Relaxed crystal structures

In2(BO2)(BO3) (P1), no spin, relaxed in r2SCAN:
{"group": "P1", "cell": {"a": 5.663, "b": 6.151, "c": 6.061, "alpha": 48.78, "beta": 46.22, "gamma": 47.86}, "sites": [["In", "1a", 0.925, 0.025, 0.025], ["In", "1a", 0.5067, 0.4655, 0.5036], ["B", "1a", 0.307, 0.2991, 0.1765], ["B", "1a", 0.7369, 0.7631, 0.7579], ["O", "1a", 0.2864, 0.5678, 0.9059], ["O", "1a", 0.0257, 0.2524, 0.4686], ["O", "1a", 0.4353, 0.039, 0.7736], ["O", "1a", 0.7606, 0.4947, 0.0266], ["O", "1a", 0.0291, 0.7627, 0.4574]]}

GeO2 (P42/mnm), relaxed in r2SCANh:
{"group": "P4_2/mnm", "cell": {"a": 4.392, "c": 2.86}, "sites": [["Ge", "2a", 0, 0, 0], ["O", "4f", 0.3058, 0.3058, 0]]}
